Relaxed structures from a DFT study of the bcc Mo(110) / 9 atomic planes of O-terminated monoclinic MoO2(010) / bcc W(110) junction

They can include metastable forms and reference structures, such as a clean host or a free molecule. Learned potentials proposed many of the starting structures, and made any amorphous part.

The stack (Mo78O36W60), relaxed in r2SCAN under constraints:
174
Lattice="5.4838 0 0 -2.8107 15.1614 0 0 0 41" pbc="T T F"
Mo 1.822 1.263 6.5
Mo 4.564 1.263 6.5
Mo -0.017 3.79 6.5
Mo 2.725 3.79 6.5
Mo 0.885 6.317 6.5
Mo 3.627 6.317 6.5
Mo -0.954 8.844 6.5
Mo 1.788 8.844 6.5
Mo -0.052 11.371 6.5
Mo 2.69 11.371 6.5
Mo -1.891 13.898 6.5
Mo 0.851 13.898 6.5
Mo 0 0 8.74
Mo 2.742 0 8.74
Mo 0.902 2.527 8.74
Mo 3.644 2.527 8.74
Mo -0.937 5.054 8.74
Mo 1.805 5.054 8.74
Mo -0.034 7.581 8.74
Mo 2.707 7.581 8.74
Mo -1.874 10.108 8.74
Mo 0.868 10.108 8.74
Mo -0.971 12.635 8.74
Mo 1.771 12.635 8.74
Mo 1.83 1.264 10.972
Mo 4.561 1.256 10.972
Mo -0.008 3.794 10.98
Mo 2.721 3.788 10.972
Mo 0.881 6.323 10.979
Mo 3.617 6.31 10.984
Mo -0.967 8.843 10.987
Mo 1.783 8.853 10.979
Mo -0.06 11.367 10.982
Mo 2.697 11.381 10.98
Mo -1.877 13.908 10.985
Mo 0.855 13.887 10.963
Mo 0.879 2.516 13.209
Mo 3.651 2.531 13.195
Mo 1.776 5.015 13.246
Mo 4.502 5.058 13.209
Mo 2.679 7.549 13.246
Mo -0.04 7.587 13.198
Mo 0.878 10.117 13.214
Mo 3.59 10.08 13.242
Mo -0.948 12.614 13.234
Mo 1.766 12.636 13.216
Mo 2.676 15.141 13.193
Mo -0.045 15.16 13.237
Mo 1.915 1.306 15.33
Mo -0.208 3.691 15.446
Mo 0.756 6.255 15.42
Mo -1.013 8.811 15.398
Mo 2.685 11.421 15.439
Mo -1.831 13.928 15.445
Mo 4.58 1.108 15.512
Mo 2.641 3.771 15.533
Mo 3.61 6.315 15.45
Mo 1.62 8.789 15.539
Mo -0.146 11.229 15.585
Mo 0.806 13.764 15.606
O 2.409 13.026 16.739
O 0.745 0.452 16.751
O 2.199 5.486 16.815
O 1.353 10.57 16.75
O 3.224 8.053 16.853
O 0.883 3.212 17.052
Mo -0.18 15.144 17.614
Mo 3.01 10.021 17.726
Mo 4.521 2.231 17.813
Mo 0.339 5.045 17.844
Mo -1.279 12.389 17.758
Mo 1.597 7.186 17.949
O 2.872 1.786 18.751
O 4.232 4.131 18.759
O -1.436 14.118 18.848
O 0.007 6.746 18.925
O 1.455 8.983 18.865
O 2.736 11.661 18.888
O -1.31 9.225 19.042
O 1.203 14.353 18.961
O 0.045 11.665 19.076
O 0.194 1.595 19.241
O 1.468 4.267 19.248
O 2.937 6.579 19.275
Mo 0.216 9.773 20.132
Mo 1.501 12.675 20.097
Mo -2.739 14.84 20.088
Mo 1.795 2.554 20.22
Mo 3.078 4.705 20.261
Mo -1.135 7.646 20.28
O 1.654 0.632 21.103
O 1.636 10.835 21.131
O -2.403 13.188 21.164
O -0.957 5.713 21.315
O 3.348 3.025 21.37
O 0.381 8.189 21.373
O 0.52 3.255 21.506
O 1.836 5.73 21.52
O 3.095 8.419 21.548
O -0.929 10.699 21.499
O 4.479 0.451 21.583
O 0.313 13.281 21.587
Mo 2.975 10.214 22.471
Mo -1.259 12.431 22.511
Mo 0.005 15.144 22.451
Mo 0.355 4.973 22.605
Mo 4.764 2.228 22.719
Mo 1.552 7.378 22.675
O 1.271 9.402 23.548
O 1.244 1.758 23.588
O 2.186 4.323 23.645
O 3.228 6.766 23.64
O 2.296 11.912 23.603
O -2.23 14.334 23.633
W 3.782 3.547 24.793
W -0.771 6.086 24.815
W 0.046 0.834 24.943
W 2.878 1.024 24.853
W 0.949 3.385 24.936
W 2.934 8.535 24.865
W 0.936 11.02 24.944
W 1.87 13.513 24.939
W -0.755 13.633 24.921
W 1.894 5.926 24.951
W 0.092 8.53 24.982
W -1.691 11.084 24.962
W 1.879 2.182 27.18
W 4.611 2.186 27.164
W 0.032 4.716 27.168
W 2.791 4.702 27.175
W 0.961 7.248 27.169
W 3.688 7.228 27.178
W -0.889 9.759 27.21
W 1.871 9.783 27.162
W 0.022 12.285 27.211
W 2.769 12.311 27.171
W -1.814 14.823 27.189
W 0.917 14.818 27.189
W 0.056 0.912 29.442
W 2.8 0.912 29.444
W 0.958 3.431 29.434
W 3.7 3.436 29.44
W -0.87 5.961 29.435
W 1.866 5.953 29.438
W 0.037 8.488 29.436
W 2.774 8.482 29.442
W -1.813 11.011 29.45
W 0.938 11.02 29.442
W -0.917 13.542 29.445
W 1.832 13.548 29.444
W 1.88 2.173 31.703
W 4.622 2.173 31.703
W 0.04 4.7 31.703
W 2.782 4.7 31.703
W 0.943 7.227 31.703
W 3.685 7.227 31.703
W -0.897 9.754 31.703
W 1.845 9.754 31.703
W 0.006 12.281 31.703
W 2.748 12.281 31.703
W -1.833 14.807 31.703
W 0.908 14.807 31.703
W 0.058 0.91 33.966
W 2.799 0.91 33.966
W 0.96 3.436 33.966
W 3.702 3.436 33.966
W -0.879 5.963 33.966
W 1.863 5.963 33.966
W 0.023 8.49 33.966
W 2.765 8.49 33.966
W -1.816 11.017 33.966
W 0.926 11.017 33.966
W -0.914 13.544 33.966
W 1.828 13.544 33.966

The stack (Mo78O36W60), relaxed in r2SCAN under constraints:
174
Lattice="5.4838 0 0 -2.8107 15.1614 0 0 0 41" pbc="T T F"
Mo 1.822 1.263 6.5
Mo 4.564 1.263 6.5
Mo -0.017 3.79 6.5
Mo 2.725 3.79 6.5
Mo 0.885 6.317 6.5
Mo 3.627 6.317 6.5
Mo -0.954 8.844 6.5
Mo 1.788 8.844 6.5
Mo -0.052 11.371 6.5
Mo 2.69 11.371 6.5
Mo -1.891 13.898 6.5
Mo 0.851 13.898 6.5
Mo 0 0 8.74
Mo 2.742 0 8.74
Mo 0.902 2.527 8.74
Mo 3.644 2.527 8.74
Mo -0.937 5.054 8.74
Mo 1.805 5.054 8.74
Mo -0.034 7.581 8.74
Mo 2.707 7.581 8.74
Mo -1.874 10.108 8.74
Mo 0.868 10.108 8.74
Mo -0.971 12.635 8.74
Mo 1.771 12.635 8.74
Mo 1.814 1.258 10.973
Mo 4.566 1.263 10.981
Mo -0.021 3.798 10.97
Mo 2.707 3.779 10.976
Mo 0.887 6.33 10.973
Mo 3.616 6.318 10.974
Mo -0.962 8.846 10.983
Mo 1.792 8.863 10.977
Mo -0.055 11.371 10.982
Mo 2.705 11.389 10.982
Mo -1.894 13.9 10.978
Mo 0.846 13.894 10.976
Mo 3.609 2.527 13.194
Mo 1.78 5.012 13.228
Mo 4.528 5.043 13.181
Mo 2.71 7.544 13.231
Mo -0.015 7.581 13.181
Mo 0.899 10.112 13.215
Mo 1.761 12.634 13.223
Mo 2.646 15.142 13.207
Mo -0.102 15.156 13.208
Mo 0.865 2.495 13.26
Mo -1.861 10.089 13.256
Mo -0.949 12.633 13.257
Mo 4.363 1.167 15.41
Mo 0.788 6.236 15.393
Mo 3.646 6.319 15.402
Mo -0.958 8.826 15.403
Mo 2.72 11.45 15.444
Mo -1.874 14.002 15.45
Mo 1.731 1.352 15.489
Mo -0.212 3.744 15.492
Mo 2.675 3.795 15.48
Mo 1.665 8.808 15.522
Mo 0.762 13.796 15.563
Mo -0.097 11.234 15.655
O 0.257 0.563 16.811
O 2.302 5.466 16.765
O 3.293 7.952 16.807
O 1.506 10.526 16.76
O 2.42 13.06 16.767
O 1.169 3.022 16.866
Mo 3.237 9.889 17.694
Mo -1.197 12.502 17.651
Mo 4.692 2.18 17.777
Mo 1.575 7.149 17.831
Mo 0.586 4.844 17.936
Mo 0.746 14.964 17.958
O 3.063 1.585 18.729
O 4.501 4.106 18.838
O 1.604 8.982 18.782
O 2.992 11.49 18.821
O -0.92 14.34 18.786
O 0.105 6.524 18.925
O 0.188 11.707 18.954
O 2.911 6.566 19.114
O -1.081 9.071 19.096
O 0.338 1.598 19.265
O 1.843 4.03 19.253
O 1.832 14.171 19.276
Mo 0.497 9.995 20.003
Mo 1.704 12.232 20.13
Mo 1.936 2.194 20.304
Mo 3.303 4.978 20.265
Mo -1.132 7.258 20.277
Mo -2.024 15.119 20.257
O -2.16 13.104 21.041
O 2.015 10.568 21.133
O 2.416 0.541 21.24
O 0.429 8.169 21.176
O 3.471 3.097 21.323
O -0.762 5.638 21.428
O 0.728 3.14 21.508
O 1.94 5.777 21.491
O 3.212 8.209 21.529
O -0.68 10.562 21.46
O 0.598 12.891 21.564
O 5.104 0.5 21.717
Mo -1.034 12.279 22.427
Mo 3.252 10.057 22.519
Mo 1.581 7.418 22.599
Mo 4.834 2.331 22.719
Mo 0.574 4.917 22.674
Mo 0.799 14.997 22.816
O -1.051 14.147 23.1
O 1.414 9.406 23.535
O 2.497 11.841 23.534
O 1.2 1.837 23.702
O 2.296 4.356 23.684
O 3.253 6.812 23.651
W -0.703 6.143 24.815
W 2.813 1.135 24.908
W 3.82 3.623 24.85
W 3.009 8.577 24.879
W 1.066 11.066 24.922
W 0.975 3.487 24.988
W 1.958 5.997 24.985
W 0.171 8.584 24.975
W -1.605 11.163 24.972
W 1.916 13.632 24.95
W -0.742 13.701 24.974
W -0.006 0.939 25.054
W 1.927 2.253 27.236
W 4.656 2.25 27.213
W 0.09 4.791 27.203
W 2.854 4.768 27.209
W 1.03 7.315 27.186
W 3.761 7.292 27.202
W -0.805 9.811 27.215
W 1.952 9.846 27.169
W 0.115 12.336 27.221
W 2.848 12.36 27.218
W -1.756 14.882 27.229
W 0.954 14.873 27.222
W 0.112 0.974 29.475
W 2.86 0.978 29.48
W 1.019 3.502 29.467
W 3.763 3.509 29.476
W -0.806 6.032 29.465
W 1.929 6.026 29.468
W 0.106 8.558 29.46
W 2.842 8.551 29.463
W -1.741 11.079 29.463
W 1.002 11.083 29.462
W -0.847 13.608 29.476
W 1.9 13.607 29.475
W 1.948 2.238 31.731
W 4.69 2.238 31.731
W 0.108 4.765 31.731
W 2.85 4.765 31.731
W 1.011 7.291 31.731
W 3.753 7.291 31.731
W -0.829 9.818 31.731
W 1.913 9.818 31.731
W 0.074 12.345 31.731
W 2.816 12.345 31.731
W -1.766 14.872 31.731
W 0.976 14.872 31.731
W 0.125 0.974 33.994
W 2.867 0.974 33.994
W 1.028 3.501 33.994
W 3.77 3.501 33.994
W -0.811 6.028 33.994
W 1.93 6.028 33.994
W 0.091 8.555 33.994
W 2.833 8.555 33.994
W -1.748 11.082 33.994
W 0.994 11.082 33.994
W -0.846 13.609 33.994
W 1.896 13.609 33.994

The stack (Mo78O36W60), relaxed in r2SCAN under constraints:
174
Lattice="5.4838 0 0 -2.8107 15.1614 0 0 0 41" pbc="T T F"
Mo 1.822 1.263 6.5
Mo 4.564 1.263 6.5
Mo -0.017 3.79 6.5
Mo 2.725 3.79 6.5
Mo 0.885 6.317 6.5
Mo 3.627 6.317 6.5
Mo -0.954 8.844 6.5
Mo 1.788 8.844 6.5
Mo -0.052 11.371 6.5
Mo 2.69 11.371 6.5
Mo -1.891 13.898 6.5
Mo 0.851 13.898 6.5
Mo 0 0 8.74
Mo 2.742 0 8.74
Mo 0.902 2.527 8.74
Mo 3.644 2.527 8.74
Mo -0.937 5.054 8.74
Mo 1.805 5.054 8.74
Mo -0.034 7.581 8.74
Mo 2.707 7.581 8.74
Mo -1.874 10.108 8.74
Mo 0.868 10.108 8.74
Mo -0.971 12.635 8.74
Mo 1.771 12.635 8.74
Mo 1.81 1.255 10.988
Mo 4.554 1.264 10.992
Mo -0.009 3.787 10.983
Mo 2.723 3.779 10.99
Mo 0.895 6.313 10.974
Mo 3.628 6.306 10.978
Mo -0.951 8.834 10.972
Mo 1.807 8.856 10.973
Mo -0.057 11.366 10.975
Mo 2.7 11.383 10.961
Mo -1.906 13.905 10.971
Mo 0.848 13.903 10.973
Mo 2.662 0.008 13.215
Mo 3.596 2.535 13.215
Mo 1.794 5.021 13.244
Mo -0.932 5.061 13.229
Mo 0.01 7.593 13.174
Mo 2.728 7.553 13.233
Mo -1.858 10.102 13.248
Mo 0.902 10.11 13.179
Mo -0.964 12.628 13.182
Mo 1.736 12.644 13.212
Mo 2.631 15.149 13.233
Mo 0.86 2.51 13.274
Mo 2.803 11.482 15.337
Mo 4.365 1.197 15.436
Mo 0.882 6.28 15.429
Mo 3.732 6.289 15.361
Mo -0.901 8.811 15.378
Mo 0.621 13.804 15.409
Mo -0.163 3.71 15.519
Mo 2.705 3.769 15.498
Mo 1.724 8.782 15.504
Mo -1.983 13.926 15.507
Mo 1.729 1.328 15.567
Mo -0.003 11.176 15.552
O 1.632 10.595 16.73
O 2.426 5.491 16.786
O 0.118 0.478 16.916
O 1.251 3.062 16.911
O 3.351 8.24 16.887
O 1.084 13.422 17.274
Mo 3.362 10.211 17.691
Mo 3.582 0.172 17.804
Mo -0.671 12.415 17.776
Mo 0.668 5.042 17.916
Mo 1.883 7.216 17.927
Mo 4.943 2.276 17.951
O 3.14 11.939 18.709
O -0.893 14.416 18.719
O 3.276 1.882 18.849
O 1.776 9.022 18.827
O 4.65 4.141 18.9
O 0.31 6.744 18.928
O -0.984 9.362 19.043
O 1.868 4.286 19.233
O 3.253 6.638 19.249
O 0.5 11.72 19.253
O 0.687 1.67 19.37
O 1.762 14.537 19.371
Mo 0.606 9.817 20.113
Mo 2.07 12.748 20.229
Mo -2.012 14.914 20.208
Mo 3.43 4.815 20.313
Mo -0.824 7.727 20.268
Mo 2.211 2.656 20.357
O 2.128 10.829 21.076
O -1.7 13.117 21.072
O 2.377 0.744 21.202
O -0.629 5.84 21.347
O 0.724 8.23 21.34
O 3.751 3.164 21.474
O 2.171 5.845 21.539
O 0.907 3.385 21.592
O 3.449 8.48 21.555
O -0.447 10.629 21.6
O 5.225 0.524 21.746
O 0.975 13.224 21.721
Mo 3.384 10.284 22.502
Mo -0.682 12.353 22.626
Mo 3.579 0.105 22.657
Mo 0.701 5.129 22.666
Mo 1.881 7.494 22.679
Mo -0.371 2.387 22.813
O -0.969 14.248 23.162
O 1.637 9.543 23.557
O 2.784 12.106 23.589
O 1.475 1.959 23.737
O 2.501 4.513 23.711
O 3.55 6.964 23.691
W 3.09 1.284 24.942
W 4.076 3.776 24.877
W -0.451 6.294 24.871
W 3.268 8.753 24.903
W 1.299 11.228 24.935
W 1.234 3.634 25.022
W 2.214 6.139 25.01
W 0.432 8.743 25.021
W -1.353 11.303 25.015
W 2.193 13.762 24.979
W -0.443 13.875 25.023
W 0.275 1.075 25.123
W 4.916 2.403 27.245
W 0.353 4.94 27.24
W 3.115 4.922 27.245
W 4.018 7.443 27.236
W 1.292 7.465 27.223
W 2.209 9.998 27.205
W 0.374 12.496 27.25
W 3.105 12.518 27.247
W 2.192 2.407 27.272
W -0.542 9.966 27.255
W -1.492 15.036 27.268
W 1.222 15.033 27.275
W 0.379 1.129 29.518
W 3.125 1.13 29.515
W 1.279 3.654 29.504
W 4.024 3.664 29.516
W -0.545 6.187 29.501
W 2.19 6.18 29.505
W 0.365 8.709 29.495
W 3.101 8.705 29.498
W -1.478 11.231 29.5
W 1.265 11.235 29.501
W -0.586 13.757 29.514
W 2.161 13.759 29.51
W 2.209 2.391 31.77
W 4.951 2.391 31.77
W 0.369 4.918 31.77
W 3.111 4.918 31.77
W 1.272 7.444 31.77
W 4.014 7.444 31.77
W -0.568 9.971 31.77
W 2.174 9.971 31.77
W 0.335 12.498 31.77
W 3.077 12.498 31.77
W -1.505 15.025 31.77
W 1.237 15.025 31.77
W 0.387 1.127 34.032
W 3.128 1.127 34.032
W 1.289 3.654 34.032
W 4.031 3.654 34.032
W -0.55 6.181 34.032
W 2.191 6.181 34.032
W 0.352 8.708 34.032
W 3.094 8.708 34.032
W -1.487 11.235 34.032
W 1.255 11.235 34.032
W -0.585 13.762 34.032
W 2.157 13.762 34.032

The stack (Mo78O36W59), relaxed in r2SCAN under constraints:
173
Lattice="5.4838 0 0 -2.8107 15.1614 0 0 0 41" pbc="T T F"
Mo 1.822 1.263 6.5
Mo 4.564 1.263 6.5
Mo -0.017 3.79 6.5
Mo 2.725 3.79 6.5
Mo 0.885 6.317 6.5
Mo 3.627 6.317 6.5
Mo -0.954 8.844 6.5
Mo 1.788 8.844 6.5
Mo -0.052 11.371 6.5
Mo 2.69 11.371 6.5
Mo -1.891 13.898 6.5
Mo 0.851 13.898 6.5
Mo 0 0 8.74
Mo 2.742 0 8.74
Mo 0.902 2.527 8.74
Mo 3.644 2.527 8.74
Mo -0.937 5.054 8.74
Mo 1.805 5.054 8.74
Mo -0.034 7.581 8.74
Mo 2.707 7.581 8.74
Mo -1.874 10.108 8.74
Mo 0.868 10.108 8.74
Mo -0.971 12.635 8.74
Mo 1.771 12.635 8.74
Mo 1.83 1.264 10.972
Mo 4.561 1.256 10.972
Mo -0.008 3.793 10.98
Mo 2.722 3.788 10.972
Mo 0.882 6.323 10.979
Mo 3.618 6.31 10.984
Mo -0.967 8.843 10.987
Mo 1.783 8.853 10.978
Mo -0.061 11.367 10.982
Mo 2.697 11.382 10.98
Mo -1.878 13.908 10.985
Mo 0.854 13.887 10.963
Mo 0.878 2.516 13.21
Mo 3.65 2.53 13.196
Mo 1.778 5.015 13.246
Mo 4.505 5.057 13.208
Mo 2.681 7.549 13.244
Mo -0.037 7.587 13.196
Mo 0.878 10.117 13.212
Mo 3.59 10.08 13.241
Mo -0.95 12.614 13.235
Mo 1.764 12.637 13.216
Mo 2.673 15.141 13.193
Mo -0.048 15.16 13.238
Mo 1.911 1.306 15.332
Mo -0.205 3.69 15.447
Mo 0.761 6.254 15.419
Mo 3.616 6.315 15.447
Mo -1.009 8.811 15.393
Mo 2.681 11.421 15.437
Mo -1.837 13.928 15.446
Mo 4.575 1.11 15.513
Mo 2.646 3.77 15.532
Mo 1.624 8.79 15.537
Mo -0.148 11.23 15.586
Mo 0.799 13.765 15.609
O 1.351 10.568 16.749
O 2.401 13.025 16.74
O 0.737 0.455 16.754
O 2.21 5.482 16.809
O 3.234 8.049 16.844
O 0.889 3.21 17.053
Mo -0.188 15.147 17.615
Mo 3.007 10.017 17.727
Mo 4.523 2.23 17.815
Mo 0.358 5.045 17.843
Mo -1.292 12.388 17.754
Mo 1.616 7.185 17.95
O 2.873 1.792 18.754
O 4.253 4.134 18.759
O -1.444 14.117 18.845
O 0.029 6.742 18.923
O 1.458 8.981 18.867
O 2.726 11.653 18.89
O -1.309 9.21 19.033
O 1.194 14.353 18.956
O 0.034 11.661 19.068
O 0.195 1.603 19.25
O 1.491 4.275 19.252
O 2.966 6.578 19.257
Mo 0.204 9.762 20.132
Mo 1.479 12.674 20.086
Mo -2.747 14.843 20.086
Mo 1.795 2.564 20.231
Mo 3.103 4.707 20.266
Mo -1.108 7.633 20.28
O 1.647 0.63 21.096
O 1.586 10.841 21.13
O -2.425 13.183 21.154
O -0.908 5.741 21.317
O 3.365 3.025 21.365
O 0.394 8.18 21.383
O 0.536 3.288 21.517
O 1.921 5.756 21.508
O 3.099 8.425 21.533
O -0.975 10.673 21.468
O 4.462 0.442 21.574
O 0.279 13.264 21.567
Mo -0.009 15.12 22.44
Mo 2.914 10.187 22.459
Mo -1.304 12.375 22.487
Mo 0.422 5.048 22.614
Mo 4.777 2.222 22.704
Mo 1.613 7.397 22.693
O 1.247 1.733 23.569
O 2.217 4.331 23.629
O 1.252 9.332 23.619
O 2.252 11.879 23.562
O -2.27 14.294 23.623
O 3.329 6.881 23.706
W 2.863 0.993 24.83
W 3.821 3.567 24.756
W -0.725 6.098 24.845
W 0.021 0.804 24.909
W 0.979 3.366 24.91
W 2.743 8.588 24.903
W 0.827 10.893 24.928
W 1.814 13.42 24.894
W -0.798 13.59 24.903
W 1.937 5.937 24.957
W -1.76 11.045 24.965
W 1.875 2.156 27.142
W 4.601 2.164 27.126
W 0.038 4.696 27.142
W 0.942 7.226 27.127
W -0.915 9.698 27.143
W 1.802 9.739 27.143
W 2.73 12.278 27.142
W 2.794 4.674 27.157
W 3.692 7.212 27.157
W -0.014 12.249 27.184
W -1.847 14.793 27.157
W 0.89 14.782 27.158
W 0.04 0.887 29.406
W 2.781 0.883 29.406
W 0.943 3.409 29.397
W 3.685 3.409 29.409
W -0.89 5.933 29.404
W 1.851 5.939 29.392
W 0.012 8.459 29.407
W 2.751 8.457 29.416
W -1.839 10.978 29.407
W 0.91 10.991 29.413
W -0.943 13.511 29.407
W 1.807 13.519 29.417
W 1.86 2.146 31.668
W 4.602 2.146 31.668
W 0.02 4.673 31.668
W 2.762 4.673 31.668
W 0.923 7.2 31.668
W 3.665 7.2 31.668
W -0.917 9.727 31.668
W 1.825 9.727 31.668
W -0.014 12.253 31.668
W 2.728 12.253 31.668
W -1.854 14.78 31.668
W 0.888 14.78 31.668
W 0.037 0.882 33.931
W 2.779 0.882 33.931
W 0.94 3.409 33.931
W 3.682 3.409 33.931
W -0.899 5.936 33.931
W 1.842 5.936 33.931
W 0.003 8.463 33.931
W 2.745 8.463 33.931
W -1.836 10.99 33.931
W 0.906 10.99 33.931
W -0.934 13.517 33.931
W 1.808 13.517 33.931

The stack (Mo77O36W60), relaxed in r2SCAN under constraints:
173
Lattice="5.4838 0 0 -2.8107 15.1614 0 0 0 41" pbc="T T F"
Mo 1.822 1.263 6.5
Mo 4.564 1.263 6.5
Mo -0.017 3.79 6.5
Mo 2.725 3.79 6.5
Mo 0.885 6.317 6.5
Mo 3.627 6.317 6.5
Mo -0.954 8.844 6.5
Mo 1.788 8.844 6.5
Mo -0.052 11.371 6.5
Mo 2.69 11.371 6.5
Mo -1.891 13.898 6.5
Mo 0.851 13.898 6.5
Mo 0 0 8.74
Mo 2.742 0 8.74
Mo 0.902 2.527 8.74
Mo 3.644 2.527 8.74
Mo -0.937 5.054 8.74
Mo 1.805 5.054 8.74
Mo -0.034 7.581 8.74
Mo 2.707 7.581 8.74
Mo -1.874 10.108 8.74
Mo 0.868 10.108 8.74
Mo -0.971 12.635 8.74
Mo 1.771 12.635 8.74
Mo 1.804 1.262 10.959
Mo 4.559 1.259 10.973
Mo -0.026 3.794 10.981
Mo 2.71 3.775 10.979
Mo 0.891 6.316 10.975
Mo 3.618 6.315 10.985
Mo -0.951 8.837 10.975
Mo 1.804 8.863 10.993
Mo -0.043 11.364 10.979
Mo 2.707 11.39 10.986
Mo -1.89 13.903 10.963
Mo 0.863 13.893 10.957
Mo 0.818 2.49 13.243
Mo 3.55 2.513 13.182
Mo 1.756 5.011 13.25
Mo 4.509 5.046 13.21
Mo 2.708 7.55 13.249
Mo -0.019 7.599 13.194
Mo 0.924 10.136 13.193
Mo -0.905 12.645 13.162
Mo 2.666 15.149 13.199
Mo -0.086 15.151 13.176
Mo -1.834 10.124 13.29
Mo 1.809 12.684 13.282
Mo 4.094 1.046 15.382
Mo 0.815 6.238 15.416
Mo 3.668 6.304 15.429
Mo -0.891 8.786 15.379
Mo 2.925 11.428 15.374
Mo -0.989 13.853 15.429
Mo 1.488 1.322 15.54
Mo -0.327 3.666 15.479
Mo 2.596 3.712 15.505
Mo 1.69 8.808 15.481
Mo 0.072 11.342 15.591
O 1.614 10.571 16.673
O 5.325 0.406 16.85
O 2.306 5.383 16.772
O 3.325 8.035 16.83
O 0.425 13.201 16.769
O 1.031 2.99 16.891
Mo 0.535 15.146 17.648
Mo 3.251 10.012 17.687
Mo 4.693 2.114 17.846
Mo 0.512 4.921 17.858
Mo 1.748 7.096 17.892
Mo -0.915 12.19 17.917
O -1.159 14.175 18.597
O 3.053 1.661 18.748
O 4.474 4.001 18.831
O 1.657 8.899 18.8
O 2.9 11.713 18.758
O 0.178 6.616 18.894
O -1.118 9.163 19.054
O 1.681 4.127 19.192
O 3.1 6.47 19.224
O 0.314 11.525 19.208
O 1.522 14.266 19.172
O 0.443 1.49 19.278
Mo 0.454 9.61 20.124
Mo -2.282 14.735 20.106
Mo 1.853 12.596 20.215
Mo 1.999 2.469 20.272
Mo 3.26 4.62 20.257
Mo -0.974 7.528 20.253
O -1.92 12.965 21.036
O 2.11 0.541 21.102
O 1.932 10.671 21.09
O -0.793 5.636 21.307
O 0.569 8.034 21.339
O 3.556 2.952 21.393
O 0.723 3.183 21.535
O 2.011 5.648 21.506
O 3.292 8.297 21.538
O 4.943 0.342 21.631
O -0.631 10.464 21.559
O 0.75 13.107 21.703
Mo 3.206 10.097 22.472
Mo 0.537 4.918 22.626
Mo -0.898 12.188 22.592
Mo 0.483 15.101 22.553
Mo 1.729 7.292 22.66
Mo 4.933 2.171 22.758
O -1.236 14.075 23.15
O 1.469 9.349 23.53
O 2.599 11.918 23.559
O 1.318 1.742 23.674
O 2.346 4.307 23.664
O 3.401 6.754 23.657
W 3.919 3.566 24.827
W -0.603 6.084 24.831
W 2.942 1.074 24.896
W 3.111 8.544 24.872
W 1.131 11.027 24.903
W 2.032 13.562 24.934
W 1.078 3.423 24.971
W 2.06 5.928 24.973
W 0.271 8.538 24.988
W -1.517 11.1 24.978
W -0.597 13.674 24.98
W 0.124 0.876 25.08
W 2.039 2.203 27.228
W 4.762 2.198 27.2
W 0.197 4.733 27.196
W 2.96 4.716 27.203
W 3.861 7.238 27.197
W 1.135 7.259 27.184
W -0.703 9.763 27.217
W 2.049 9.794 27.167
W 0.214 12.293 27.211
W 2.946 12.317 27.202
W -1.648 14.833 27.223
W 1.067 14.828 27.232
W 0.223 0.926 29.475
W 2.969 0.927 29.471
W 1.122 3.449 29.46
W 3.867 3.459 29.475
W -0.702 5.982 29.459
W 2.032 5.974 29.463
W 0.208 8.505 29.454
W 2.944 8.501 29.457
W -1.637 11.027 29.46
W 1.108 11.032 29.459
W -0.744 13.553 29.471
W 2.004 13.557 29.467
W 2.051 2.187 31.727
W 4.793 2.187 31.727
W 0.212 4.714 31.727
W 2.954 4.714 31.727
W 1.114 7.241 31.727
W 3.856 7.241 31.727
W -0.725 9.768 31.727
W 2.017 9.768 31.727
W 0.177 12.294 31.727
W 2.919 12.294 31.727
W -1.662 14.821 31.727
W 1.08 14.821 31.727
W 0.229 0.923 33.99
W 2.971 0.923 33.99
W 1.132 3.45 33.99
W 3.873 3.45 33.99
W -0.708 5.977 33.99
W 2.034 5.977 33.99
W 0.195 8.504 33.99
W 2.937 8.504 33.99
W -1.645 11.031 33.99
W 1.097 11.031 33.99
W -0.742 13.558 33.99
W 2 13.558 33.99
